Relaxed structures from a DFT study of Hf(OiPr)4 adsorbed on dried amorphous SiO2, with strained, exposed Si and 1.4 free OH per nm²

They can include metastable forms and reference structures, such as a clean host or a free molecule. Learned potentials proposed many of the starting structures, and made any amorphous part.

A slab (C12H44HfO120Si58), relaxed in r2SCAN+rVV10 with the first 68 atoms held:
235
Lattice="16.9037 0 0 -0.0083 17.1644 0 0 0 34" pbc="T T F"
H 10.616 1.342 5
H 2.16 9.924 5
H 2.668 0.668 5.221
H 15.612 7.37 5.189
H 7.798 8.538 5.236
H 11.116 9.251 5.221
H 7.156 15.953 5.189
H 16.245 17.12 5.236
O 8.445 7.943 5.618
O 16.893 16.526 5.618
O 2.127 1.013 5.933
O 10.575 9.595 5.933
O 16.772 5.327 6.092
O 8.316 13.909 6.092
H 2.018 3.974 6.212
H 10.465 12.556 6.212
Si 10.798 1.415 6.449
Si 15.903 6.655 6.436
Si 2.342 9.997 6.449
Si 7.447 15.237 6.436
O 12.301 2.023 6.744
Si 9.534 8.569 6.654
O 3.845 10.605 6.744
Si 1.078 17.151 6.654
H 5.013 0.811 6.884
H 13.46 9.393 6.884
Si 1.007 4.649 7.027
Si 9.455 13.231 7.027
O 9.667 2.399 7.086
O 14.518 6.223 7.147
O 2.218 8.501 7.092
O 1.211 10.981 7.086
O 6.062 14.805 7.147
O 10.665 17.083 7.092
O 10.306 7.273 7.21
O 1.85 15.855 7.21
O 16.693 7.598 7.481
O 8.237 16.18 7.481
O 14.925 2.126 7.704
O 6.469 10.708 7.704
O 0.374 0.865 7.784
O 1.732 5.891 7.81
O 8.822 9.447 7.784
O 10.179 14.474 7.81
O 10.386 4.781 7.875
O 1.93 13.363 7.875
Si 13.327 1.973 8
O 0.263 3.551 7.951
Si 1.32 7.47 7.968
Si 4.871 10.555 8
O 8.71 12.133 7.951
Si 9.767 16.052 7.968
Si 16.445 2.143 8.301
Si 9.608 3.451 8.312
Si 10.825 6.255 8.346
Si 7.989 10.725 8.301
Si 1.152 12.034 8.312
Si 2.369 14.837 8.346
O 13.062 0.506 8.647
O 4.606 9.089 8.647
O 8.096 3.811 8.835
O 16.543 12.393 8.835
O 12.956 3.131 9.101
O 4.5 11.713 9.101
O 10.351 2.717 9.562
O 1.894 11.3 9.562
O 10.039 6.651 9.685
O 1.583 15.233 9.685
Si 5.095 0.912 8.361
Si 13.601 9.46 8.359
O 6.286 1.978 8.506
O 14.788 10.526 8.538
Si 13.994 6.521 8.646
Si 5.524 15.135 8.633
O 12.411 6.193 8.655
O 3.955 14.764 8.652
O 14.137 8.081 9.006
O 5.631 16.693 9.005
O 3.759 1.33 9.217
O 12.265 9.866 9.214
O 1.314 7.872 9.526
O 9.736 16.408 9.549
Si 7.012 2.898 9.588
Si 15.484 11.475 9.615
O 14.978 5.728 9.65
O 6.524 14.363 9.652
O 16.443 1.94 9.891
O 8.102 10.465 9.87
Si 13.225 0.113 10.229
O 5.839 3.775 10.286
Si 4.772 8.787 10.267
O 14.3 12.326 10.326
O 8.759 12.909 10.537
O 14.629 16.562 10.524
O 7.935 2.015 10.605
Si 13.238 3.054 10.687
O 3.616 7.779 10.75
O 6.216 8.226 10.718
O 16.419 10.649 10.669
Si 4.806 11.711 10.676
Si 7.237 13.441 10.748
Si 3.241 1.377 10.776
O 0.192 4.311 10.807
Si 11.774 9.899 10.771
O 6.37 12.069 10.839
O 12.014 16.337 10.771
O 1.945 2.333 10.94
Si 9.514 2.301 10.932
Si 15.598 4.948 10.921
O 10.533 10.938 10.888
Si 8.974 11.323 10.916
O 14.713 3.591 11.049
Si 2.024 8.016 10.961
Si 1.104 10.893 10.956
Si 10.427 16.577 10.998
O 13.124 1.495 11.06
Si 0.364 2.695 11.069
O 4.543 10.175 11.085
Si 10.087 7.304 11.178
O 11.298 8.413 11.248
Si 1.617 15.914 11.161
O 2.817 17.028 11.243
O 10.147 0.933 11.534
O 8.722 8.112 11.533
O 1.735 9.521 11.528
O 0.217 16.667 11.456
O 4.117 12.821 11.648
O 4.467 2.022 11.671
O 12.328 3.967 11.656
O 12.992 10.511 11.694
Si 5.212 3.484 11.757
Si 13.696 11.989 11.796
Si 15.555 16.494 11.862
O 9.557 3.508 11.99
O 1.483 6.962 12.034
Si 7.176 8.043 12.022
O 1.273 12.09 12.02
O 9.856 15.559 12.127
O 15.502 5.834 12.245
O 7.21 14.109 12.195
O 4.144 4.563 12.334
O 10.26 6.103 12.26
O 8.295 11.009 12.33
O 1.825 14.733 12.263
O 12.602 13.043 12.378
O 15.431 14.961 12.408
O 16.639 2.222 12.47
O 6.933 6.535 12.565
O 6.535 3.726 12.701
O 15.009 12.217 12.756
O 15.039 0.443 12.919
Si 9.905 4.702 13.024
Si 1.528 13.33 13.026
O 6.826 9.219 13.155
Si 6.925 10.875 13.233
Si 12.769 4.008 13.26
O 5.306 11.321 13.323
Si 4.463 12.761 13.279
Si 15.271 2.055 13.437
Si 6.93 5.15 13.424
Si 15.419 13.677 13.39
O 13.639 2.599 13.489
Si 1.452 6.74 13.647
Si 9.865 15.284 13.742
O 13.729 5.2 13.754
Si 15.472 5.316 13.832
Si 7.197 13.649 13.753
O 11.235 4.234 13.885
O 8.503 4.941 13.892
Si 4.072 4.978 13.927
O 2.929 12.962 13.87
O 0.101 13.504 13.879
H 9.996 0.324 14.008
Si 12.546 13.498 13.958
O 5.533 13.811 13.986
O 15.767 3.694 14.104
O 0.184 5.868 14.088
O 2.899 6.081 14.075
H 1.795 8.914 14.064
O 11.259 14.49 14.102
O 7.445 12.099 14.252
O 14.089 13.992 14.35
O 8.508 14.49 14.282
O 5.608 5.382 14.397
O 1.311 8.167 14.422
H 15.18 7.939 14.519
O 9.887 16.695 14.538
H 13.481 0.015 14.928
H 2.765 3.442 14.858
O 3.694 3.691 14.854
O 12.303 12.231 14.947
H 15.926 16.767 14.949
H 11.397 11.927 15.039
O 15.62 1.624 15.101
H 13.732 7.669 15.515
C 14.806 7.861 15.544
O 15.267 5.501 15.634
C 15.485 0.278 15.678
C 14.016 17.108 15.87
H 14.987 8.827 16.016
H 12.114 2.568 16.115
Hf 15.698 3.501 16.176
H 13.923 16.086 16.239
C 15.524 6.768 16.306
H 16.603 6.937 16.259
H 13.571 0.62 16.596
H 12.026 4.25 16.66
H 0.42 0.532 16.779
H 2.601 5.218 16.903
C 16.286 0.252 16.96
C 11.979 3.208 16.988
O 0.483 3.616 17.028
H 3.006 2.702 17.202
H 10.983 3.019 17.394
H 16.262 16.408 17.377
O 14.329 3.165 17.453
H 15.856 0.925 17.709
C 15.064 6.644 17.74
H 1.311 6.006 17.827
H 13.986 6.482 17.781
C 2.062 5.215 17.852
C 13.05 2.936 18.026
C 2.428 2.734 18.127
C 1.414 3.862 18.079
H 1.932 1.774 18.273
H 13.018 1.877 18.317
H 15.559 5.813 18.251
H 15.301 7.559 18.284
H 2.769 5.436 18.653
H 3.121 2.891 18.955
H 0.847 3.878 19.019
H 12.888 4.846 19.014
C 12.896 3.786 19.273
H 11.957 3.549 19.776
H 13.717 3.603 19.968

A slab (C12H44HfO120Si58), relaxed in r2SCAN+rVV10 with the first 68 atoms held:
235
Lattice="16.9037 0 0 -0.0083 17.1644 0 0 0 34" pbc="T T F"
H 10.616 1.342 5
H 2.16 9.924 5
H 2.668 0.668 5.221
H 15.612 7.37 5.189
H 7.798 8.538 5.236
H 11.116 9.251 5.221
H 7.156 15.953 5.189
H 16.245 17.12 5.236
O 8.445 7.943 5.618
O 16.893 16.526 5.618
O 2.127 1.013 5.933
O 10.575 9.595 5.933
O 16.772 5.327 6.092
O 8.316 13.909 6.092
H 2.018 3.974 6.212
H 10.465 12.556 6.212
Si 10.798 1.415 6.449
Si 15.903 6.655 6.436
Si 2.342 9.997 6.449
Si 7.447 15.237 6.436
O 12.301 2.023 6.744
Si 9.534 8.569 6.654
O 3.845 10.605 6.744
Si 1.078 17.151 6.654
H 5.013 0.811 6.884
H 13.46 9.393 6.884
Si 1.007 4.649 7.027
Si 9.455 13.231 7.027
O 9.667 2.399 7.086
O 14.518 6.223 7.147
O 2.218 8.501 7.092
O 1.211 10.981 7.086
O 6.062 14.805 7.147
O 10.665 17.083 7.092
O 10.306 7.273 7.21
O 1.85 15.855 7.21
O 16.693 7.598 7.481
O 8.237 16.18 7.481
O 14.925 2.126 7.704
O 6.469 10.708 7.704
O 0.374 0.865 7.784
O 1.732 5.891 7.81
O 8.822 9.447 7.784
O 10.179 14.474 7.81
O 10.386 4.781 7.875
O 1.93 13.363 7.875
Si 13.327 1.973 8
O 0.263 3.551 7.951
Si 1.32 7.47 7.968
Si 4.871 10.555 8
O 8.71 12.133 7.951
Si 9.767 16.052 7.968
Si 16.445 2.143 8.301
Si 9.608 3.451 8.312
Si 10.825 6.255 8.346
Si 7.989 10.725 8.301
Si 1.152 12.034 8.312
Si 2.369 14.837 8.346
O 13.062 0.506 8.647
O 4.606 9.089 8.647
O 8.096 3.811 8.835
O 16.543 12.393 8.835
O 12.956 3.131 9.101
O 4.5 11.713 9.101
O 10.351 2.717 9.562
O 1.894 11.3 9.562
O 10.039 6.651 9.685
O 1.583 15.233 9.685
Si 5.153 0.877 8.36
Si 13.544 9.496 8.362
O 6.339 1.944 8.54
O 14.729 10.567 8.513
Si 13.981 6.554 8.634
Si 5.539 15.102 8.647
O 12.412 6.184 8.653
O 3.955 14.775 8.656
O 14.091 8.112 9.003
O 5.681 16.662 9.007
O 3.817 1.283 9.215
O 12.206 9.908 9.218
O 1.288 7.825 9.549
O 9.761 16.463 9.522
Si 7.037 2.893 9.616
Si 15.457 11.486 9.595
O 14.982 5.785 9.653
O 6.524 14.311 9.654
O 16.56 1.881 9.869
O 7.989 10.52 9.889
Si 4.768 8.696 10.229
Si 13.229 0.204 10.267
O 5.855 3.744 10.329
O 14.286 12.361 10.301
O 0.313 4.327 10.537
O 6.18 7.977 10.52
O 16.382 10.603 10.61
O 7.972 2.067 10.669
Si 13.263 3.129 10.676
Si 15.693 4.859 10.748
Si 4.785 11.637 10.687
O 12.063 16.361 10.748
O 14.664 16.806 10.722
Si 3.326 1.316 10.772
O 14.828 3.487 10.832
O 3.566 7.755 10.771
Si 11.692 9.955 10.778
O 8.644 12.888 10.81
O 2.085 2.355 10.891
Si 0.527 2.741 10.917
Si 1.059 10.884 10.934
O 10.398 10.914 10.936
Si 7.146 13.527 10.922
Si 9.561 2.311 10.956
Si 1.979 7.995 10.998
O 6.263 12.168 11.045
Si 10.472 16.599 10.956
O 13 1.593 11.085
O 4.667 10.078 11.06
Si 8.817 11.271 11.066
Si 10.074 7.33 11.161
O 11.274 8.443 11.245
Si 1.632 15.884 11.179
O 2.843 16.994 11.25
O 10.193 0.94 11.53
O 8.672 8.08 11.455
O 1.69 9.515 11.533
O 0.266 16.69 11.535
O 12.576 4.238 11.649
O 4.544 1.927 11.694
O 12.92 10.596 11.673
O 3.883 12.555 11.661
Si 5.249 3.406 11.799
Si 13.659 12.061 11.772
Si 7.106 7.906 11.857
O 9.73 3.506 12.022
O 1.111 12.088 11.995
O 9.92 15.543 12.019
Si 15.624 16.621 12.025
O 1.408 6.976 12.126
O 15.666 5.521 12.197
O 16.748 2.427 12.329
O 10.282 6.149 12.264
O 7.051 14.407 12.25
O 1.81 14.684 12.262
O 4.155 4.459 12.38
O 6.983 6.372 12.402
O 12.587 13.125 12.367
O 8.186 10.781 12.459
O 15.381 15.113 12.567
O 14.985 12.303 12.712
O 6.561 3.631 12.761
O 6.575 9.017 12.915
Si 9.986 4.747 13.027
Si 1.456 13.284 13.028
O 15.285 0.633 13.159
Si 15.382 2.289 13.237
O 13.764 2.737 13.321
Si 12.921 4.177 13.28
Si 4.324 12.592 13.265
Si 6.972 5.093 13.39
Si 6.819 10.629 13.425
Si 15.378 13.73 13.43
O 5.197 11.185 13.485
Si 9.898 15.342 13.635
Si 1.418 6.7 13.741
Si 15.655 5.062 13.755
O 5.285 13.783 13.768
Si 7.028 13.891 13.839
O 11.386 4.378 13.871
O 8.558 4.921 13.879
O 2.789 12.819 13.891
O 0.051 13.524 13.895
H 10.195 0.372 13.973
Si 4.101 4.918 13.959
O 13.991 5.225 13.989
H 1.53 8.906 14.006
Si 12.508 13.577 13.951
O 2.814 5.911 14.102
O 7.348 12.269 14.082
O 8.635 14.471 14.098
O 11.353 14.705 14.064
O 15.903 3.512 14.257
O 0.063 5.903 14.282
O 5.643 5.413 14.35
O 14.057 13.963 14.404
O 9.753 16.785 14.383
O 1.436 8.111 14.538
H 7.063 16.594 14.841
H 7.412 8.157 14.942
H 4.983 8.641 14.906
O 12.083 12.336 14.914
H 5.354 16.072 14.918
H 2.95 3.35 15.042
O 3.856 3.653 14.951
O 7.173 10.191 15.09
H 11.14 12.241 15.086
C 6.233 16.336 15.506
C 6.988 8.85 15.669
O 6.855 13.999 15.653
C 5.514 8.579 15.855
H 6.007 0.064 16.088
Hf 7.463 12.044 16.144
H 5.376 7.575 16.259
C 6.632 15.207 16.434
H 3.811 11.357 16.542
H 4.138 13.096 16.469
H 5.083 9.299 16.553
H 8.705 15.768 16.579
H 8.833 9.032 16.771
O 9.264 12.044 16.787
H 11.637 10.862 16.859
C 7.784 8.796 16.953
C 3.896 12.269 17.139
H 5.799 14.966 17.103
C 7.874 15.521 17.241
H 7.728 7.79 17.372
O 6.228 11.9 17.586
H 2.922 12.47 17.588
H 7.378 9.486 17.7
H 10.759 13.029 17.745
C 11.127 10.917 17.819
C 10.184 12.104 17.879
H 8.157 14.674 17.869
H 7.686 16.375 17.895
H 10.577 9.989 17.989
C 4.964 12.106 18.205
H 4.579 10.022 18.618
H 11.886 11.007 18.598
H 5.046 13.036 18.783
C 4.682 10.963 19.163
C 9.429 12.155 19.194
H 8.745 13.004 19.231
H 8.846 11.24 19.328
H 3.754 11.144 19.707
H 5.493 10.86 19.885
H 10.127 12.242 20.029

A slab (C12H44HfO120Si58), relaxed in r2SCAN+rVV10 with the first 68 atoms held:
235
Lattice="16.9037 0 0 -0.0083 17.1644 0 0 0 34" pbc="T T F"
H 10.616 1.342 5
H 2.16 9.924 5
H 2.668 0.668 5.221
H 15.612 7.37 5.189
H 7.798 8.538 5.236
H 11.116 9.251 5.221
H 7.156 15.953 5.189
H 16.245 17.12 5.236
O 8.445 7.943 5.618
O 16.893 16.526 5.618
O 2.127 1.013 5.933
O 10.575 9.595 5.933
O 16.772 5.327 6.092
O 8.316 13.909 6.092
H 2.018 3.974 6.212
H 10.465 12.556 6.212
Si 10.798 1.415 6.449
Si 15.903 6.655 6.436
Si 2.342 9.997 6.449
Si 7.447 15.237 6.436
O 12.301 2.023 6.744
Si 9.534 8.569 6.654
O 3.845 10.605 6.744
Si 1.078 17.151 6.654
H 5.013 0.811 6.884
H 13.46 9.393 6.884
Si 1.007 4.649 7.027
Si 9.455 13.231 7.027
O 9.667 2.399 7.086
O 14.518 6.223 7.147
O 2.218 8.501 7.092
O 1.211 10.981 7.086
O 6.062 14.805 7.147
O 10.665 17.083 7.092
O 10.306 7.273 7.21
O 1.85 15.855 7.21
O 16.693 7.598 7.481
O 8.237 16.18 7.481
O 14.925 2.126 7.704
O 6.469 10.708 7.704
O 0.374 0.865 7.784
O 1.732 5.891 7.81
O 8.822 9.447 7.784
O 10.179 14.474 7.81
O 10.386 4.781 7.875
O 1.93 13.363 7.875
Si 13.327 1.973 8
O 0.263 3.551 7.951
Si 1.32 7.47 7.968
Si 4.871 10.555 8
O 8.71 12.133 7.951
Si 9.767 16.052 7.968
Si 16.445 2.143 8.301
Si 9.608 3.451 8.312
Si 10.825 6.255 8.346
Si 7.989 10.725 8.301
Si 1.152 12.034 8.312
Si 2.369 14.837 8.346
O 13.062 0.506 8.647
O 4.606 9.089 8.647
O 8.096 3.811 8.835
O 16.543 12.393 8.835
O 12.956 3.131 9.101
O 4.5 11.713 9.101
O 10.351 2.717 9.562
O 1.894 11.3 9.562
O 10.039 6.651 9.685
O 1.583 15.233 9.685
Si 5.154 0.878 8.36
Si 13.546 9.493 8.361
O 6.34 1.945 8.539
O 14.739 10.557 8.505
Si 13.98 6.552 8.634
Si 5.537 15.103 8.646
O 12.411 6.183 8.652
O 3.955 14.776 8.655
O 14.089 8.109 9.005
O 5.682 16.662 9.006
O 3.818 1.283 9.215
O 12.21 9.911 9.217
O 1.288 7.822 9.55
O 9.761 16.451 9.527
Si 7.037 2.893 9.616
Si 15.462 11.478 9.589
O 14.978 5.778 9.652
O 6.518 14.308 9.653
O 16.556 1.883 9.87
O 7.989 10.521 9.891
Si 4.767 8.692 10.228
Si 13.226 0.203 10.267
O 5.854 3.744 10.328
O 14.287 12.353 10.284
O 0.31 4.326 10.539
O 6.18 7.974 10.513
O 16.384 10.597 10.606
O 7.971 2.067 10.669
Si 13.261 3.127 10.677
Si 4.784 11.633 10.685
O 12.062 16.36 10.75
O 14.663 16.805 10.718
Si 3.325 1.317 10.772
O 14.825 3.487 10.844
Si 15.691 4.858 10.75
O 3.566 7.751 10.771
Si 11.693 9.96 10.776
O 8.641 12.894 10.804
O 2.083 2.355 10.887
Si 0.525 2.74 10.917
Si 1.06 10.882 10.933
O 10.398 10.919 10.936
Si 7.141 13.528 10.922
Si 9.561 2.309 10.956
Si 1.978 7.996 11
Si 10.47 16.595 10.964
O 12.999 1.592 11.085
O 4.669 10.074 11.06
Si 8.818 11.279 11.064
O 6.26 12.167 11.05
Si 10.074 7.333 11.159
O 11.273 8.448 11.245
Si 1.632 15.885 11.179
O 2.843 16.994 11.25
O 10.193 0.939 11.527
O 8.673 8.088 11.45
O 1.702 9.519 11.527
O 0.266 16.692 11.533
O 12.57 4.237 11.648
O 4.542 1.931 11.695
O 12.916 10.605 11.674
O 3.874 12.548 11.654
Si 5.247 3.41 11.797
Si 7.106 7.909 11.849
Si 13.661 12.068 11.756
O 9.727 3.51 12.018
O 1.105 12.091 11.99
O 9.931 15.544 12.04
Si 15.623 16.624 12.022
O 1.409 6.984 12.134
O 15.665 5.529 12.196
O 7.046 14.409 12.248
O 16.751 2.424 12.331
O 10.278 6.154 12.266
O 12.596 13.151 12.326
O 1.808 14.684 12.263
O 4.154 4.466 12.376
O 6.988 6.378 12.399
O 8.196 10.806 12.47
O 15.384 15.117 12.567
O 14.985 12.31 12.699
O 6.558 3.638 12.76
O 6.579 9.029 12.897
Si 9.982 4.748 13.025
Si 1.449 13.284 13.025
O 15.28 0.636 13.153
Si 15.378 2.292 13.232
O 13.758 2.737 13.324
Si 12.916 4.177 13.278
Si 4.316 12.594 13.255
Si 6.97 5.099 13.388
Si 6.825 10.633 13.424
Si 15.377 13.732 13.426
O 5.194 11.189 13.49
Si 1.407 6.704 13.748
Si 9.901 15.326 13.657
Si 15.648 5.067 13.753
O 5.268 13.789 13.754
Si 7.027 13.905 13.841
O 11.381 4.381 13.87
O 8.555 4.923 13.879
O 2.782 12.812 13.889
O 0.049 13.523 13.895
Si 12.521 13.555 13.924
Si 4.099 4.929 13.954
O 13.984 5.228 13.984
H 10.301 0.33 14.061
O 2.814 5.925 14.095
O 7.323 12.28 14.116
O 8.623 14.473 14.101
O 11.342 14.649 14.077
H 8.966 8.488 14.157
H 1.794 8.861 14.159
O 15.897 3.516 14.25
O 5.64 5.426 14.345
O 0.054 5.905 14.286
O 14.055 13.965 14.398
O 9.789 16.761 14.421
H 6.012 16.353 14.451
O 1.371 8.102 14.567
H 11.261 11.925 14.747
O 12.161 12.249 14.831
O 3.852 3.663 14.945
H 2.945 3.367 15.042
H 6.641 8.192 15.061
O 7.149 10.185 15.083
C 8.782 8.408 15.229
H 8.955 7.372 15.529
C 6.32 16.435 15.499
H 7.382 16.681 15.538
C 7.368 8.819 15.578
H 3.783 10.306 15.557
O 6.794 14.077 15.634
H 9.501 9.044 15.751
H 5.756 0.093 15.932
H 4.976 14.886 16.148
Hf 6.999 12.046 16.161
C 6.034 15.152 16.251
H 2.318 10.437 16.545
H 3.492 12.591 16.528
C 3.409 10.453 16.572
O 5.322 11.839 17.027
C 7.104 8.806 17.065
C 3.902 11.774 17.135
H 3.743 9.619 17.194
H 6.094 9.15 17.292
H 11.096 11.595 17.258
O 8.477 12.034 17.348
H 7.209 7.787 17.441
H 7.825 9.434 17.596
C 6.43 15.216 17.709
H 7.492 15.454 17.801
H 10.311 10.242 18.1
C 10.597 11.293 18.179
H 6.233 14.266 18.212
H 5.855 15.99 18.22
C 9.374 12.151 18.441
H 9.678 13.204 18.491
C 3.512 11.973 18.586
H 2.426 11.957 18.694
H 11.312 11.391 18.998
H 3.882 12.929 18.959
H 3.933 11.174 19.201
H 8.355 10.724 19.696
C 8.658 11.773 19.726
H 7.766 12.386 19.865
H 9.313 11.916 20.586

A slab (C12H44HfO120Si58), relaxed in r2SCAN+rVV10 with the first 68 atoms held:
235
Lattice="16.9037 0 0 -0.0083 17.1644 0 0 0 34" pbc="T T F"
H 10.616 1.342 5
H 2.16 9.924 5
H 2.668 0.668 5.221
H 15.612 7.37 5.189
H 7.798 8.538 5.236
H 11.116 9.251 5.221
H 7.156 15.953 5.189
H 16.245 17.12 5.236
O 8.445 7.943 5.618
O 16.893 16.526 5.618
O 2.127 1.013 5.933
O 10.575 9.595 5.933
O 16.772 5.327 6.092
O 8.316 13.909 6.092
H 2.018 3.974 6.212
H 10.465 12.556 6.212
Si 10.798 1.415 6.449
Si 15.903 6.655 6.436
Si 2.342 9.997 6.449
Si 7.447 15.237 6.436
O 12.301 2.023 6.744
Si 9.534 8.569 6.654
O 3.845 10.605 6.744
Si 1.078 17.151 6.654
H 5.013 0.811 6.884
H 13.46 9.393 6.884
Si 1.007 4.649 7.027
Si 9.455 13.231 7.027
O 9.667 2.399 7.086
O 14.518 6.223 7.147
O 2.218 8.501 7.092
O 1.211 10.981 7.086
O 6.062 14.805 7.147
O 10.665 17.083 7.092
O 10.306 7.273 7.21
O 1.85 15.855 7.21
O 16.693 7.598 7.481
O 8.237 16.18 7.481
O 14.925 2.126 7.704
O 6.469 10.708 7.704
O 0.374 0.865 7.784
O 1.732 5.891 7.81
O 8.822 9.447 7.784
O 10.179 14.474 7.81
O 10.386 4.781 7.875
O 1.93 13.363 7.875
Si 13.327 1.973 8
O 0.263 3.551 7.951
Si 1.32 7.47 7.968
Si 4.871 10.555 8
O 8.71 12.133 7.951
Si 9.767 16.052 7.968
Si 16.445 2.143 8.301
Si 9.608 3.451 8.312
Si 10.825 6.255 8.346
Si 7.989 10.725 8.301
Si 1.152 12.034 8.312
Si 2.369 14.837 8.346
O 13.062 0.506 8.647
O 4.606 9.089 8.647
O 8.096 3.811 8.835
O 16.543 12.393 8.835
O 12.956 3.131 9.101
O 4.5 11.713 9.101
O 10.351 2.717 9.562
O 1.894 11.3 9.562
O 10.039 6.651 9.685
O 1.583 15.233 9.685
Si 5.073 0.919 8.386
Si 13.606 9.475 8.364
O 6.257 1.988 8.584
Si 13.99 6.534 8.623
O 14.781 10.548 8.565
O 3.951 14.762 8.647
Si 5.517 15.136 8.629
O 12.412 6.193 8.665
O 14.129 8.086 9.014
O 5.618 16.692 9.006
O 12.276 9.901 9.211
O 3.727 1.309 9.259
O 15.065 5.696 9.482
O 1.311 7.808 9.543
O 9.73 16.465 9.531
Si 7 2.941 9.63
Si 15.511 11.467 9.648
O 6.501 14.349 9.643
O 16.416 1.904 9.887
O 8.143 10.479 9.871
Si 13.222 0.114 10.263
O 5.821 3.826 10.32
Si 4.757 8.779 10.268
O 14.399 12.319 10.447
O 8.751 12.943 10.52
O 14.565 16.43 10.586
O 7.934 2.126 10.689
Si 13.287 3.092 10.691
O 3.626 7.733 10.744
O 6.213 8.261 10.726
O 16.449 10.605 10.665
Si 4.813 11.688 10.669
Si 7.215 13.421 10.729
Si 3.202 1.352 10.823
O 0.244 4.25 10.815
Si 15.688 4.966 10.757
Si 11.785 9.946 10.766
O 6.384 12.024 10.8
O 11.957 16.412 10.822
Si 1.135 10.829 10.93
O 10.565 11.005 10.868
Si 9.005 11.367 10.906
O 1.863 2.237 11.045
Si 9.53 2.384 10.966
O 14.761 3.669 10.983
Si 2.033 7.966 10.973
Si 10.359 16.668 11.008
O 13.237 1.525 11.085
Si 0.287 2.625 11.112
O 4.502 10.163 11.085
Si 10.082 7.361 11.151
O 11.293 8.459 11.217
Si 1.625 15.844 11.187
O 2.786 16.998 11.288
O 10.166 1.027 11.536
O 8.716 8.164 11.486
O 1.77 9.474 11.498
O 0.156 16.453 11.515
O 4.149 12.807 11.645
O 4.422 2.06 11.69
O 12.446 4.094 11.665
O 12.986 10.52 11.725
Si 5.162 3.53 11.779
O 15.622 6.05 11.936
Si 13.718 11.981 11.884
Si 15.504 16.128 11.888
O 9.664 3.595 12.018
Si 7.19 8.09 12.017
O 1.377 12.025 11.955
O 1.481 6.972 12.105
O 9.603 15.729 12.086
O 7.127 14.061 12.179
O 1.949 14.644 12.242
O 10.253 6.204 12.27
O 8.357 11.054 12.337
O 12.647 13.107 12.303
O 15.48 14.535 12.338
O 4.08 4.599 12.362
O 16.41 2.147 12.462
O 6.942 6.584 12.563
O 6.478 3.774 12.746
Si 9.94 4.811 13.046
O 14.96 12.036 12.965
Si 1.703 13.217 12.969
O 6.892 9.258 13.165
Si 7.002 10.918 13.239
O 14.926 16.922 13.159
Si 12.882 4.304 13.259
O 5.374 11.305 13.302
Si 4.5 12.704 13.267
Si 6.904 5.21 13.434
Si 15.565 5.653 13.501
Si 15.695 13.399 13.468
O 13.822 2.976 13.558
O 10.445 13.835 13.601
Si 9.577 15.206 13.64
Si 15.465 2.706 13.685
O 13.897 5.553 13.719
Si 1.417 6.931 13.735
Si 12.057 13.657 13.73
Si 7.069 13.717 13.761
O 16.097 4.19 13.889
O 11.352 4.496 13.885
O 8.498 4.994 13.883
O 3.001 12.815 13.889
O 0.355 13.275 13.877
Si 3.995 5.003 13.961
O 5.439 13.821 14.005
H 0.914 16.388 14.055
O 2.718 6.001 14.16
O 16.767 6.56 14.169
O 7.458 12.188 14.242
O 12.739 15.04 14.155
O 8.116 14.82 14.307
O 5.549 5.477 14.378
O 1.62 8.373 14.446
H 2.51 8.731 14.471
O 10.186 16.325 14.632
H 11.154 16.361 14.616
O 12.283 12.465 14.839
O 3.623 3.721 14.888
O 14.977 13.906 14.87
Hf 14.324 16.139 14.882
O 15.733 1.805 14.99
H 11.5 11.933 14.998
H 1.131 0.586 15.142
H 2.312 16.424 15.14
C 1.251 16.672 15.053
H 4.352 3.187 15.207
H 16.056 11.412 15.416
H 10.85 1.329 15.648
H 14.299 11.386 15.678
O 13.165 0.115 15.908
O 15.967 16.18 15.923
H 0.63 14.86 15.964
H 0.365 3.82 16.099
C 15.247 11.758 16.06
C 0.439 15.934 16.105
H 14.771 4.189 16.189
C 15.222 13.264 16.186
H 13.689 2.789 16.348
H 1.042 2.224 16.428
C 15.777 2.274 16.361
H 16.196 13.631 16.511
C 11.249 1.378 16.66
C 0.222 2.9 16.667
C 14.633 3.22 16.675
H 11.763 2.331 16.792
H 13.16 13.44 16.782
C 12.184 0.211 16.933
H 15.652 1.357 16.944
H 11.582 16.45 16.918
H 15.422 11.337 17.052
C 14.144 13.757 17.125
H 14.176 14.845 17.235
H 10.407 1.348 17.356
C 0.839 16.304 17.524
H 0.7 0.207 17.696
H 0.278 3.14 17.732
H 1.89 16.067 17.703
H 14.585 3.396 17.751
H 14.321 13.348 18.121
H 0.232 15.754 18.246
C 12.865 0.336 18.286
H 13.452 1.254 18.329
H 13.526 16.658 18.471
H 12.12 0.364 19.085
